Relaxed structures from a DFT study of interstitial H in amorphous Ga2O3

They can include metastable forms and reference structures, such as a clean host or a free molecule. Learned potentials proposed many of the starting structures, and made any amorphous part.

A periodic cell (Ga72HO108, charge +1), relaxed in r2SCAN:
181
Lattice="12.9476 0 0 0 12.9476 0 0 0 12.9476" pbc="T T T"
Ga 2.12 1.088 0.047
O 0.188 8.58 0.013
O 12.164 5.983 0.319
O 2.618 7.053 0.302
Ga 2.048 8.794 0.275
O 10.465 0.384 0.354
O 5.971 11.588 0.384
Ga 9.159 4.794 0.526
Ga 6.421 5.914 0.531
O 4.255 9.611 0.505
Ga 12.258 10.192 0.458
O 0.388 0.886 0.731
Ga 6.223 9.708 0.838
Ga 6.996 2.538 0.921
O 8.176 9.635 0.932
O 0.177 3.59 0.987
O 10.393 3.557 1.083
O 3.682 3.88 1.06
O 7.427 4.432 1.093
Ga 3.321 11.114 1.12
O 5.549 1.425 1.422
Ga 3.552 5.726 1.417
Ga 10.034 1.798 1.46
O 9.423 6.38 1.452
O 6.739 7.451 1.532
Ga 11.216 6.892 1.614
O 10.517 8.628 1.641
O 1.929 9.999 1.732
O 2.673 1.529 1.786
Ga 8.556 8.005 1.862
Ga 5.637 12.613 1.9
Ga 0.157 1.943 2.245
O 8.327 1.908 2.219
Ga 4.217 2.559 2.231
O 12.002 10.784 2.212
Ga 0.402 4.828 2.329
O 2.105 5.555 2.614
O 3.932 12.107 2.573
O 4.981 5.985 2.683
O 5.969 9.708 2.687
O 11.319 1.52 2.784
O 12.226 6.207 3.009
Ga 5.39 7.898 2.974
O 5.798 3.312 3.129
O 3.537 8.072 3.062
Ga 10.628 9.798 3.096
O 6.957 12.257 3.126
O 0.854 0.467 3.347
Ga 2.735 0.518 3.461
O 0.323 3.356 3.528
Ga 12.922 11.818 3.465
Ga 7.808 0.87 3.602
Ga 2.307 9.444 3.556
Ga 6.13 4.977 3.739
O 8.305 8.519 3.657
O 9.251 10.91 3.703
Ga 7.386 10.392 3.763
O 3.814 1.994 3.971
Ga 2.604 6.693 3.975
O 7.788 5.626 4.236
O 1.323 7.999 4.243
O 11.313 8.588 4.279
O 1.32 10.835 4.288
O 10.13 3.713 4.436
Ga 10.704 2 4.452
Ga 12.67 7.198 4.579
O 9.369 0.722 4.653
H 4.341 10.5 4.722
O 11.609 11.969 4.747
O 5.824 7.548 4.752
O 6.917 1.669 5.011
Ga 5.291 2.593 4.965
Ga 7.77 7.365 5.008
O 3.583 10.007 5.084
Ga 0.117 3.598 5.305
Ga 9.073 4.797 5.337
Ga 9.774 11.771 5.313
O 2.721 0.103 5.369
O 0.563 5.515 5.407
O 6.433 10.33 5.381
O 5.614 4.445 5.488
O 3.182 5.899 5.475
O 12.022 1.679 5.831
O 9.488 6.769 5.874
Ga 2.276 11.311 5.873
Ga 10.553 8.383 5.975
O 1.704 3.169 6.194
Ga 5.579 8.765 6.238
O 8.09 12.278 6.195
Ga 8.191 1.156 6.34
O 9.955 10.05 6.329
Ga 12.188 12.784 6.322
O 12.119 7.497 6.38
Ga 2.632 1.591 6.503
Ga 4.708 5.656 6.495
O 4.433 2.048 6.585
O 11.874 4.107 6.656
Ga 2.026 4.996 6.681
O 7.327 8.056 6.696
O 0.662 11.824 6.867
O 9.541 2.224 6.993
Ga 6.774 11.308 7.022
O 8.447 4.738 7.099
Ga 12.316 5.859 7.201
O 10.585 12.438 7.174
O 4.775 7.318 7.305
Ga 11.257 2.638 7.517
O 7.192 1.916 7.733
O 3.599 4.75 7.709
O 2.964 11.048 7.661
Ga 9.237 6.317 7.84
O 5.598 9.924 7.772
O 5.568 12.527 7.914
Ga 5.477 1.43 7.953
Ga 9.947 10.92 7.995
O 1.901 0.983 8.144
O 0.969 5.676 8.101
Ga 8.499 3.224 8.283
O 9.479 8.185 8.318
Ga 7.726 8.916 8.261
O 10.968 5.958 8.417
O 8.118 10.704 8.364
Ga 1.648 12.088 8.461
Ga 4.494 11.21 8.744
O 12.163 1.708 8.857
O 10.233 3.449 9.141
Ga 5.131 7.136 9.098
Ga 3.746 3.922 9.315
O 4.523 2.22 9.357
O 5.551 5.371 9.389
O 10.945 10.214 9.401
O 1.801 3.456 9.486
O 6.738 7.969 9.48
Ga 0.959 1.825 9.57
O 8.723 5.909 9.605
O 0.685 11.31 9.803
O 7.476 3.417 9.854
Ga 0.906 5.041 9.858
Ga 10.371 8.504 9.931
O 3.222 12.346 9.963
Ga 10.711 1.899 10.149
Ga 10.56 5.267 10.148
O 8.956 1.215 10.304
Ga 7.162 5.152 10.257
O 4.107 7.742 10.53
O 5.227 10.75 10.473
Ga 4.134 0.879 10.641
O 11.374 7.267 10.726
Ga 11.922 11.217 10.666
O 5.982 0.532 10.843
O 12.316 4.732 10.775
O 11.122 12.87 10.834
O 1.404 6.486 10.941
Ga 7.229 2.018 11.023
O 3.478 4.664 10.996
O 8.932 8.783 11.104
O 1.03 0.856 11.152
Ga 7.364 7.889 11.196
Ga 1.837 11.522 11.305
Ga 4.404 9.385 11.498
Ga 6.397 11.809 11.511
Ga 3.235 6.449 11.564
O 2.505 9.742 11.621
O 11.596 2.337 11.712
O 8.253 11.631 11.681
O 9.997 4.747 11.849
O 7.309 6.173 11.841
Ga 9.291 0.248 11.874
O 3.433 1.947 11.946
Ga 12.789 7.022 11.859
O 6.217 8.969 12.077
Ga 12.238 0.635 12.249
O 6.07 3.159 12.16
O 10.881 10.312 12.171
Ga 4.31 3.609 12.294
O 0.13 11.454 12.274
Ga 9.097 10.121 12.378
O 8.031 1.552 12.637
Ga 11.741 4.012 12.602
O 2.822 12.284 12.746
O 4.736 5.844 12.844

A periodic cell (Ga72HO108, charge +1), relaxed in HSE06:
181
Lattice="12.9476 0 0 0 12.9476 0 0 0 12.9476" pbc="T T T"
O 0.196 8.581 0.012
Ga 2.126 1.085 0.051
O 10.47 0.403 0.346
O 12.151 5.997 0.313
O 2.655 7.061 0.299
Ga 2.051 8.788 0.275
O 5.989 11.603 0.38
Ga 9.163 4.794 0.525
Ga 6.433 5.908 0.507
O 4.271 9.636 0.497
Ga 12.266 10.193 0.453
O 0.39 0.923 0.714
Ga 6.231 9.729 0.828
Ga 7.002 2.529 0.905
O 8.179 9.614 0.915
O 0.159 3.608 1.007
O 10.384 3.55 1.068
O 3.683 3.872 1.064
O 7.429 4.421 1.06
Ga 3.318 11.114 1.116
Ga 3.559 5.716 1.421
O 5.568 1.432 1.452
Ga 10.03 1.799 1.461
O 9.42 6.371 1.461
O 6.738 7.419 1.542
Ga 11.21 6.882 1.622
O 10.508 8.611 1.653
O 1.944 9.988 1.733
O 2.69 1.523 1.781
Ga 8.548 7.994 1.863
Ga 5.64 12.614 1.901
Ga 0.143 1.947 2.244
O 8.324 1.897 2.211
Ga 4.224 2.558 2.239
O 12 10.773 2.208
Ga 0.413 4.826 2.355
O 2.11 5.567 2.617
O 3.934 12.111 2.559
O 4.946 5.997 2.72
O 5.992 9.7 2.673
O 11.311 1.537 2.787
O 12.233 6.206 3.011
Ga 5.395 7.904 2.972
O 3.548 8.091 3.08
Ga 10.627 9.787 3.093
O 6.959 12.257 3.124
O 5.777 3.336 3.156
O 0.853 0.45 3.309
Ga 2.732 0.52 3.45
O 0.33 3.348 3.539
Ga 12.915 11.81 3.461
Ga 7.803 0.871 3.601
Ga 2.301 9.444 3.564
O 8.307 8.513 3.654
O 9.252 10.895 3.712
Ga 6.097 4.996 3.772
Ga 7.386 10.391 3.765
O 3.82 1.98 3.969
Ga 2.638 6.697 3.977
O 1.338 7.984 4.246
O 7.767 5.625 4.257
O 11.324 8.586 4.276
O 1.298 10.824 4.292
Ga 10.693 1.998 4.457
O 10.118 3.707 4.46
Ga 12.684 7.198 4.576
O 9.361 0.721 4.652
O 5.834 7.565 4.749
H 4.33 10.511 4.732
O 11.603 11.979 4.738
O 6.912 1.666 5.008
Ga 5.287 2.594 4.967
Ga 7.771 7.369 5.006
O 3.559 10.034 5.076
Ga 0.121 3.587 5.315
Ga 9.06 4.802 5.337
Ga 9.772 11.768 5.314
O 2.688 0.11 5.359
O 0.559 5.504 5.418
O 6.432 10.328 5.379
O 5.597 4.447 5.515
O 3.182 5.903 5.493
O 12.011 1.675 5.83
O 9.487 6.771 5.874
Ga 2.26 11.317 5.869
Ga 10.563 8.377 5.964
O 1.707 3.165 6.2
Ga 5.595 8.76 6.246
O 8.088 12.278 6.195
Ga 8.181 1.153 6.339
O 9.972 10.042 6.328
Ga 12.181 12.781 6.314
O 12.12 7.485 6.369
Ga 2.625 1.584 6.503
Ga 4.695 5.646 6.534
O 4.426 2.029 6.58
O 11.885 4.095 6.663
Ga 2.021 4.996 6.679
O 7.336 8.06 6.695
O 0.655 11.832 6.868
O 9.53 2.211 7.005
Ga 6.774 11.304 7.02
O 8.46 4.738 7.102
Ga 12.321 5.852 7.194
O 10.583 12.425 7.161
O 4.782 7.32 7.309
Ga 11.242 2.638 7.515
O 7.181 1.921 7.727
O 3.58 4.74 7.729
O 2.961 11.064 7.657
Ga 9.257 6.312 7.838
O 5.589 9.932 7.761
Ga 5.472 1.425 7.948
O 5.573 12.524 7.916
Ga 9.955 10.912 7.988
O 1.887 0.982 8.146
O 0.966 5.671 8.104
Ga 8.492 3.223 8.283
O 9.494 8.18 8.32
Ga 7.751 8.909 8.255
O 8.127 10.695 8.345
O 10.979 5.949 8.413
Ga 1.643 12.085 8.461
Ga 4.494 11.212 8.739
O 12.146 1.715 8.856
O 10.225 3.451 9.137
Ga 5.147 7.157 9.101
O 4.502 2.203 9.346
Ga 3.682 3.877 9.315
O 5.586 5.405 9.357
O 10.945 10.224 9.406
O 1.772 3.453 9.511
O 6.746 8.001 9.48
Ga 0.938 1.816 9.567
O 8.739 5.913 9.599
O 0.686 11.309 9.805
O 7.479 3.422 9.858
Ga 0.893 5.054 9.86
Ga 10.381 8.511 9.93
O 3.223 12.342 9.967
Ga 10.561 5.268 10.147
Ga 10.705 1.914 10.15
Ga 7.172 5.166 10.23
O 8.962 1.22 10.309
O 4.117 7.742 10.537
O 5.227 10.754 10.475
Ga 4.133 0.872 10.642
O 11.399 7.283 10.707
Ga 11.925 11.225 10.671
O 5.982 0.532 10.837
O 12.31 4.744 10.778
O 11.126 12.874 10.842
Ga 7.229 2.019 11.021
O 3.509 4.661 10.982
O 1.41 6.474 10.958
O 1.02 0.856 11.143
O 8.943 8.783 11.102
Ga 7.37 7.903 11.192
Ga 1.836 11.514 11.305
Ga 4.409 9.389 11.501
Ga 6.403 11.814 11.504
Ga 3.248 6.441 11.561
O 2.513 9.742 11.632
O 11.597 2.354 11.702
O 8.259 11.631 11.684
O 7.303 6.184 11.819
Ga 9.297 0.249 11.872
O 3.428 1.943 11.94
O 10.003 4.765 11.852
Ga 12.788 7.028 11.861
O 6.218 8.967 12.08
Ga 12.242 0.659 12.237
O 6.06 3.131 12.164
O 10.885 10.315 12.177
Ga 4.31 3.604 12.298
O 0.134 11.448 12.271
Ga 9.104 10.119 12.373
O 8.03 1.543 12.628
Ga 11.738 4.025 12.606
O 2.81 12.281 12.746
O 4.742 5.813 12.851

A periodic cell (Ga72HO108, charge -1), relaxed in r2SCAN:
181
Lattice="12.9476 0 0 0 12.9476 0 0 0 12.9476" pbc="T T T"
Ga 2.037 1.241 0.019
O 11.964 6.253 0.015
O 0.448 8.689 0.139
O 2.537 6.894 0.315
O 4.425 8.867 0.347
O 10.469 0.464 0.36
Ga 2.457 8.771 0.401
O 5.794 11.434 0.379
Ga 9.127 4.812 0.498
Ga 12.374 10.213 0.46
Ga 6.384 5.917 0.567
O 0.242 3.94 0.657
O 0.304 1.133 0.763
Ga 6.174 9.546 0.821
Ga 6.954 2.491 0.917
O 10.407 3.622 1.042
O 8.171 9.673 1.033
O 3.681 3.825 1.084
O 7.403 4.415 1.071
Ga 3.538 5.678 1.425
O 5.514 1.343 1.464
Ga 10.028 1.881 1.456
O 9.4 6.379 1.455
Ga 11.197 6.941 1.502
O 6.756 7.504 1.455
Ga 2.497 11.65 1.5
O 10.472 8.648 1.629
O 2.561 1.514 1.855
Ga 8.559 8.011 1.898
O 2.29 9.87 1.873
H 1.049 12.098 1.909
Ga 5.481 12.475 1.872
O 8.303 1.918 2.22
Ga 4.172 2.491 2.243
Ga 0.417 4.851 2.191
O 12.047 10.755 2.225
Ga 0.159 1.807 2.449
O 5.115 5.943 2.557
O 2.135 5.443 2.652
O 5.897 9.666 2.684
O 3.809 12.211 2.712
O 11.268 1.522 2.811
O 12.251 6.242 2.86
Ga 5.385 7.856 2.984
O 5.775 3.261 3.136
O 3.549 7.9 3.145
Ga 10.644 9.832 3.059
O 6.876 12.198 3.081
O 0.248 3.397 3.408
Ga 7.716 0.819 3.542
Ga 0.096 11.777 3.465
O 0.814 0.578 3.717
Ga 2.72 0.573 3.668
Ga 6.14 4.924 3.723
O 8.234 8.483 3.696
Ga 2.486 9.379 3.72
Ga 7.35 10.339 3.723
O 9.231 10.889 3.675
O 3.723 2.102 4.033
Ga 2.476 6.608 4.017
O 7.749 5.639 4.236
O 1.284 7.992 4.215
O 11.31 8.589 4.225
O 1.463 10.851 4.312
O 10.134 3.735 4.415
Ga 10.608 1.995 4.462
Ga 12.633 7.18 4.498
O 9.298 0.693 4.598
O 11.635 11.91 4.694
O 5.768 7.59 4.814
O 6.833 1.609 4.981
Ga 5.248 2.611 4.996
Ga 7.665 7.364 5.079
Ga 0.063 3.66 5.213
Ga 9.098 4.86 5.308
O 0.568 5.506 5.255
O 3.527 9.772 5.322
Ga 9.764 11.753 5.271
O 6.554 10.171 5.416
O 2.816 0.077 5.519
O 5.564 4.46 5.479
O 3.14 5.876 5.506
O 11.95 1.672 5.814
O 9.548 6.743 5.763
Ga 10.54 8.365 5.898
Ga 2.372 11.229 5.939
Ga 5.081 8.968 6.043
O 1.615 3.16 6.163
O 8.052 12.26 6.153
Ga 8.131 1.129 6.29
O 12.107 7.475 6.322
O 9.913 10.014 6.294
Ga 12.191 12.751 6.259
Ga 4.673 5.678 6.519
Ga 2.582 1.616 6.562
O 4.385 2.099 6.631
O 11.845 4.137 6.629
Ga 1.955 4.99 6.668
O 9.477 2.22 6.915
O 7.473 7.546 6.935
O 0.681 11.855 6.876
O 8.418 4.738 7.044
Ga 6.739 11.276 6.962
O 10.552 12.405 7.075
Ga 12.159 5.897 7.244
O 4.702 7.362 7.281
Ga 11.208 2.62 7.433
O 7.135 1.896 7.692
O 3.529 4.732 7.704
O 5.553 9.88 7.698
Ga 8.982 6.465 7.777
O 2.934 11.042 7.764
O 5.529 12.503 7.874
Ga 5.424 1.403 7.966
O 0.869 5.718 8.03
Ga 9.879 10.907 7.956
O 1.858 1.032 8.206
Ga 8.395 3.24 8.198
Ga 7.603 8.911 8.179
O 8.036 10.694 8.297
O 10.775 6.033 8.398
O 9.436 8.297 8.398
Ga 1.618 12.129 8.5
O 12.098 1.726 8.815
Ga 4.492 11.19 8.754
Ga 5.146 7.146 9.048
O 10.124 3.39 9.068
Ga 3.659 3.874 9.296
O 5.542 5.367 9.28
O 4.495 2.185 9.389
O 10.824 10.405 9.445
O 1.707 3.534 9.459
O 6.708 8.027 9.509
Ga 0.873 1.905 9.583
O 8.592 5.886 9.553
O 7.431 3.38 9.842
Ga 0.814 5.144 9.81
Ga 10.462 8.594 9.91
O 0.685 11.364 9.861
Ga 10.351 5.086 9.983
O 3.187 12.38 10.034
Ga 10.647 1.853 10.109
O 8.909 1.145 10.296
Ga 7.069 5.119 10.26
O 12.023 7.967 10.415
O 5.199 10.718 10.415
O 4.143 7.678 10.521
O 12.157 4.815 10.579
Ga 4.153 0.856 10.725
Ga 11.923 11.259 10.719
O 5.986 0.435 10.896
O 1.439 6.479 10.917
O 11.129 12.93 10.868
Ga 7.214 1.955 11.011
O 3.504 4.631 10.96
O 0.938 1.057 11.214
Ga 7.47 7.891 11.166
O 9.142 8.601 11.273
Ga 1.903 11.47 11.353
Ga 4.511 9.291 11.461
O 11.488 2.454 11.642
Ga 3.236 6.402 11.565
Ga 6.404 11.649 11.554
O 2.651 9.784 11.691
O 9.899 4.806 11.778
O 7.208 6.19 11.819
Ga 12.941 7.336 11.823
O 8.278 11.582 11.751
Ga 9.277 0.218 11.902
O 6.513 9.253 11.928
O 3.437 1.987 11.97
O 6.063 3.092 12.161
Ga 12.179 0.807 12.263
Ga 4.333 3.65 12.307
O 10.915 10.392 12.258
O 0.183 11.52 12.305
Ga 11.723 4.196 12.449
Ga 9.132 10.056 12.463
O 8.024 1.529 12.639
O 4.725 5.722 12.817
O 2.757 12.406 12.792

A periodic cell (Ga72HO108, charge -1), relaxed in HSE06:
181
Lattice="12.9476 0 0 0 12.9476 0 0 0 12.9476" pbc="T T T"
Ga 2.038 1.23 0.024
O 11.956 6.277 0.017
O 0.459 8.69 0.139
O 2.571 6.899 0.306
O 4.434 8.887 0.339
O 10.468 0.491 0.358
Ga 2.467 8.773 0.398
O 5.805 11.446 0.383
Ga 9.132 4.814 0.497
Ga 6.396 5.917 0.534
Ga 12.383 10.211 0.458
O 0.231 3.976 0.657
O 0.304 1.16 0.764
Ga 6.181 9.557 0.813
Ga 6.955 2.488 0.908
O 10.401 3.621 1.037
O 7.404 4.414 1.036
O 8.174 9.654 1.016
O 3.683 3.82 1.085
Ga 3.546 5.671 1.426
O 5.529 1.348 1.493
Ga 10.016 1.891 1.465
O 9.399 6.375 1.458
Ga 11.192 6.937 1.512
O 6.753 7.487 1.451
Ga 2.5 11.644 1.499
O 10.465 8.637 1.647
O 2.579 1.5 1.849
Ga 8.553 8.005 1.899
O 2.301 9.866 1.874
H 1.044 12.096 1.887
Ga 5.486 12.478 1.878
O 8.294 1.912 2.219
Ga 4.176 2.491 2.249
Ga 0.424 4.852 2.202
O 12.047 10.747 2.224
Ga 0.135 1.795 2.459
O 5.095 5.952 2.581
O 2.139 5.458 2.654
O 5.919 9.659 2.674
O 3.811 12.21 2.704
O 11.251 1.533 2.82
O 12.256 6.243 2.864
Ga 5.393 7.859 2.98
Ga 10.646 9.826 3.062
O 6.878 12.198 3.084
O 5.756 3.28 3.161
O 3.56 7.911 3.16
O 0.249 3.388 3.408
Ga 7.709 0.821 3.547
Ga 0.092 11.76 3.468
O 0.812 0.559 3.694
Ga 2.717 0.571 3.655
O 8.235 8.476 3.693
Ga 2.484 9.375 3.724
Ga 7.351 10.336 3.728
O 9.231 10.875 3.685
Ga 6.106 4.941 3.756
O 3.724 2.089 4.032
Ga 2.512 6.608 4.024
O 1.304 7.975 4.227
O 11.327 8.592 4.227
O 7.726 5.638 4.255
O 1.455 10.839 4.313
O 10.11 3.72 4.433
Ga 10.592 1.988 4.475
Ga 12.648 7.181 4.496
O 9.287 0.687 4.601
O 11.628 11.905 4.689
O 5.777 7.611 4.809
O 6.827 1.606 4.983
Ga 5.241 2.611 5
Ga 7.662 7.367 5.079
Ga 0.069 3.649 5.213
Ga 9.084 4.862 5.305
O 0.561 5.492 5.272
O 3.522 9.779 5.322
Ga 9.756 11.747 5.277
O 6.555 10.175 5.416
O 2.793 0.075 5.508
O 5.547 4.46 5.507
O 3.144 5.865 5.523
O 11.938 1.656 5.814
O 9.554 6.739 5.757
Ga 10.552 8.357 5.892
Ga 2.367 11.228 5.937
Ga 5.076 8.976 6.039
O 1.616 3.149 6.161
O 8.051 12.259 6.163
Ga 8.118 1.125 6.295
O 12.111 7.462 6.311
O 9.929 10.003 6.296
Ga 12.185 12.738 6.251
Ga 2.574 1.602 6.56
O 4.376 2.077 6.628
O 11.851 4.113 6.625
Ga 4.662 5.659 6.574
Ga 1.95 4.981 6.665
O 9.467 2.204 6.929
O 7.5 7.549 6.933
O 0.677 11.856 6.872
O 8.427 4.733 7.045
Ga 6.739 11.268 6.966
O 10.554 12.389 7.069
Ga 12.167 5.879 7.222
O 4.7 7.37 7.272
Ga 11.197 2.609 7.428
O 7.124 1.902 7.692
O 3.506 4.708 7.727
O 5.535 9.894 7.686
Ga 9.009 6.455 7.765
O 2.932 11.058 7.761
O 5.537 12.502 7.881
Ga 5.419 1.398 7.963
O 0.864 5.698 8.03
Ga 9.894 10.897 7.953
O 1.837 1.031 8.207
Ga 8.389 3.239 8.2
Ga 7.659 8.897 8.174
O 8.051 10.68 8.281
O 10.79 6.011 8.38
O 9.474 8.29 8.396
Ga 1.611 12.126 8.496
Ga 4.494 11.191 8.747
O 12.079 1.728 8.819
Ga 5.165 7.189 9.035
O 10.116 3.39 9.068
O 5.592 5.425 9.206
Ga 3.583 3.817 9.3
O 4.47 2.164 9.379
O 1.673 3.525 9.497
O 8.617 5.897 9.543
O 6.723 8.07 9.502
O 10.831 10.416 9.452
Ga 0.847 1.888 9.589
O 7.426 3.394 9.847
Ga 0.799 5.158 9.812
Ga 10.48 8.607 9.916
O 0.682 11.375 9.861
Ga 10.354 5.085 9.978
O 3.182 12.38 10.039
Ga 10.637 1.863 10.113
Ga 7.077 5.149 10.214
O 8.909 1.155 10.306
O 12.033 7.97 10.421
O 5.192 10.729 10.417
O 4.16 7.683 10.521
O 12.15 4.835 10.585
Ga 4.152 0.846 10.731
Ga 11.926 11.276 10.731
O 5.984 0.438 10.9
O 3.555 4.634 10.935
O 1.448 6.468 10.926
O 11.128 12.941 10.885
Ga 7.21 1.964 11.015
O 0.922 1.058 11.221
Ga 7.472 7.916 11.159
O 9.143 8.62 11.259
Ga 1.902 11.463 11.349
Ga 4.511 9.301 11.458
O 11.487 2.475 11.631
Ga 3.254 6.398 11.554
Ga 6.405 11.652 11.554
O 2.654 9.782 11.69
O 9.903 4.821 11.78
O 7.192 6.211 11.783
Ga 0.001 7.341 11.828
O 8.28 11.593 11.761
Ga 9.276 0.228 11.908
O 6.515 9.27 11.922
O 3.423 1.985 11.961
O 6.047 3.062 12.173
Ga 12.172 0.843 12.267
Ga 4.329 3.642 12.308
O 10.918 10.393 12.267
O 0.19 11.503 12.3
Ga 11.72 4.217 12.449
Ga 9.135 10.063 12.458
O 8.025 1.536 12.636
O 4.73 5.703 12.821
O 2.749 12.4 12.79

A periodic cell (Ga72HO108, charge +1), relaxed in r2SCAN:
181
Lattice="12.9476 0 0 0 12.9476 0 0 0 12.9476" pbc="T T T"
O 0.198 8.58 0.015
Ga 2.126 1.081 0.079
O 12.157 5.989 0.305
O 2.609 7.044 0.296
Ga 2.06 8.795 0.308
O 10.465 0.385 0.372
O 5.971 11.579 0.351
Ga 9.155 4.798 0.527
Ga 6.4 5.921 0.533
O 4.259 9.598 0.488
Ga 12.277 10.191 0.453
O 0.388 0.873 0.758
Ga 6.218 9.689 0.796
Ga 6.997 2.552 0.919
O 8.18 9.665 0.941
O 0.172 3.579 0.989
O 10.393 3.569 1.093
O 3.687 3.875 1.072
O 7.421 4.444 1.094
Ga 3.32 11.094 1.15
O 5.55 1.442 1.416
Ga 3.541 5.724 1.408
Ga 10.042 1.809 1.468
O 9.422 6.384 1.453
O 6.742 7.486 1.485
Ga 11.219 6.889 1.61
O 10.518 8.629 1.642
O 2.667 1.517 1.82
Ga 8.563 8.011 1.844
O 1.973 9.964 1.786
Ga 5.644 12.623 1.846
O 8.332 1.932 2.225
Ga 4.205 2.551 2.248
O 12.062 10.762 2.218
Ga 0.167 1.91 2.279
Ga 0.395 4.806 2.333
O 2.102 5.521 2.61
O 5.037 5.969 2.601
O 5.957 9.717 2.642
O 3.97 12.11 2.573
O 11.312 1.533 2.808
Ga 5.386 7.895 2.933
O 12.218 6.188 3.008
O 3.532 8 3.022
O 6.999 12.259 3.043
Ga 10.679 9.805 3.089
O 5.791 3.302 3.151
O 0.877 0.444 3.394
Ga 2.765 0.477 3.499
O 0.324 3.338 3.537
Ga 0.061 11.756 3.491
Ga 7.81 0.874 3.587
O 8.259 8.546 3.632
Ga 7.457 10.393 3.591
Ga 6.116 4.977 3.731
Ga 2.44 9.399 3.676
O 9.29 10.914 3.682
O 3.812 1.982 3.995
Ga 2.568 6.659 3.975
O 7.742 5.688 4.236
O 1.311 7.976 4.236
O 11.289 8.567 4.278
O 1.459 10.838 4.291
Ga 10.679 2.014 4.47
O 10.043 3.707 4.454
Ga 12.658 7.186 4.575
O 9.362 0.698 4.662
O 5.735 7.585 4.728
O 11.64 11.909 4.726
H 5.542 10.999 4.802
O 6.897 1.624 5.008
Ga 5.29 2.593 4.978
Ga 7.656 7.442 5.016
O 6.309 10.543 5.189
Ga 0.132 3.56 5.318
Ga 9.009 4.837 5.329
O 3.609 9.773 5.276
Ga 9.795 11.757 5.314
O 2.814 0.033 5.408
O 0.563 5.486 5.413
O 5.618 4.455 5.492
O 3.176 5.863 5.46
O 12.018 1.655 5.824
O 9.37 6.811 5.906
Ga 2.43 11.192 5.905
Ga 10.506 8.365 5.964
Ga 5.218 8.906 6.121
O 1.715 3.13 6.205
O 8.079 12.251 6.22
Ga 8.188 1.142 6.334
O 9.939 10.044 6.33
Ga 12.219 12.748 6.285
O 12.059 7.446 6.358
Ga 2.648 1.544 6.508
Ga 4.7 5.677 6.485
O 7.206 8.417 6.518
O 4.434 2.07 6.606
O 11.87 4.073 6.652
Ga 2.027 4.968 6.682
O 0.691 11.789 6.822
O 9.545 2.193 7.003
O 8.432 4.733 7.109
Ga 6.779 11.381 7.15
O 10.601 12.416 7.142
Ga 12.31 5.824 7.192
O 4.77 7.341 7.289
Ga 11.263 2.603 7.52
O 7.196 1.926 7.718
O 3.599 4.766 7.712
O 5.548 10.032 7.686
O 2.952 11.034 7.743
Ga 9.238 6.295 7.859
Ga 5.478 1.488 7.984
Ga 9.942 10.919 7.994
O 5.563 12.588 7.987
O 0.96 5.656 8.097
O 1.894 0.96 8.152
Ga 7.676 8.928 8.181
Ga 8.509 3.213 8.284
O 9.422 8.175 8.299
O 10.966 5.95 8.418
O 8.114 10.712 8.414
Ga 1.588 12.07 8.435
Ga 4.469 11.262 8.789
O 12.166 1.695 8.873
O 10.236 3.443 9.142
Ga 5.11 7.139 9.081
Ga 3.736 3.938 9.318
O 4.523 2.247 9.39
O 5.542 5.377 9.387
O 6.723 7.98 9.425
O 10.934 10.205 9.397
O 1.795 3.448 9.48
Ga 0.967 1.811 9.582
O 8.715 5.906 9.62
O 7.469 3.411 9.845
O 0.671 11.318 9.814
Ga 0.899 5.032 9.86
Ga 10.341 8.494 9.912
O 3.23 12.371 10.014
Ga 10.715 1.902 10.162
Ga 10.56 5.265 10.158
O 8.958 1.219 10.312
Ga 7.148 5.14 10.262
O 4.096 7.746 10.519
O 5.237 10.745 10.46
Ga 4.143 0.898 10.675
O 11.364 7.268 10.711
Ga 11.912 11.21 10.672
O 12.31 4.72 10.776
O 11.116 12.865 10.849
O 5.991 0.541 10.853
O 1.39 6.491 10.928
Ga 7.237 2.022 11.03
O 3.452 4.666 10.998
Ga 7.355 7.884 11.147
O 8.929 8.77 11.111
O 1.031 0.856 11.174
Ga 1.843 11.54 11.313
Ga 4.389 9.39 11.486
Ga 6.409 11.807 11.49
Ga 3.22 6.454 11.555
O 2.495 9.749 11.63
O 11.593 2.33 11.729
O 8.265 11.633 11.673
O 7.284 6.18 11.83
Ga 9.298 0.252 11.884
O 9.99 4.738 11.851
Ga 12.783 7.037 11.851
O 3.434 1.955 11.979
O 6.22 8.973 12.034
O 6.072 3.172 12.153
O 10.887 10.303 12.175
Ga 12.245 0.627 12.265
Ga 4.31 3.627 12.301
O 0.128 11.465 12.278
Ga 9.099 10.12 12.371
O 8.036 1.56 12.646
Ga 11.743 4.01 12.61
O 4.723 5.827 12.822
O 2.816 12.276 12.782
